Relaxed surfaces of Sm2Ni2In (Cmmm)

Miller indices refer to the conventional cell with roughly a = 3.9 Å, b = 14.4 Å, c = 3.8 Å. A slab's termination, or an adsorbate's site, needn't be the most stable one. Unless it was free, the lattice is the bulk crystal's, which may come from another functional.

A (010) slab (1 In, 2 Ni and 2 Sm atoms), relaxed in RPBE with the first 3 atoms held:
5
Lattice="3.8227 0 0 0 4.0122 0 0 0 20.7597" pbc="T T F"
Sm 0 0 6.575
Ni 1.911 2.006 7.452
Ni 1.911 0 8.84
Sm 0 2.006 9.82
In 1.911 0 11.751

A (010) slab with C added as an adsorbate (1 C, 2 In, 4 Ni and 4 Sm atoms), relaxed in RPBE with the first 4 atoms held:
11
Lattice="3.8227 4.0122 0 -3.8227 4.0122 0 0 0 20.7597" pbc="T T F"
In -1.911 4.012 6.533
In 1.911 4.012 6.533
Sm 0 2.006 8.494
Sm 0 6.018 8.494
Ni -1.911 4.05 9.449
Ni 1.911 3.975 9.449
Ni -1.911 2.006 10.651
Ni 1.911 2.006 10.829
Sm 0 0 11.898
Sm 0 4.012 11.898
C -1.911 2.006 12.413

A (010) slab with C added as an adsorbate (1 C, 2 In, 4 Ni and 4 Sm atoms), relaxed in RPBE with the first 4 atoms held:
11
Lattice="3.8227 4.0122 0 -3.8227 4.0122 0 0 0 20.7597" pbc="T T F"
In -1.911 4.012 6.533
In 1.911 4.012 6.533
Sm 0 2.006 8.494
Sm 0 6.018 8.494
Ni -1.911 4.012 9.428
Ni 1.911 4.012 9.428
Ni -1.823 6.018 10.809
Ni 1.823 6.018 10.809
C 0 6.018 11.137
Sm 0 0.217 11.833
Sm 0 3.795 11.833

A (010) slab with C added as an adsorbate (1 C, 2 In, 4 Ni and 4 Sm atoms), relaxed in RPBE with the first 4 atoms held:
11
Lattice="3.8227 4.0122 0 -3.8227 4.0122 0 0 0 20.7597" pbc="T T F"
In -1.911 4.012 6.533
In 1.911 4.012 6.533
Sm 0 2.006 8.494
Sm 0 6.018 8.494
Ni -1.903 4.012 9.206
Ni 1.898 4.012 9.695
Ni -1.934 2.123 10.95
Ni -1.934 5.901 10.95
C -1.945 4.012 11.033
Sm 0.187 4.012 12.021
Sm 3.583 4.012 12.036
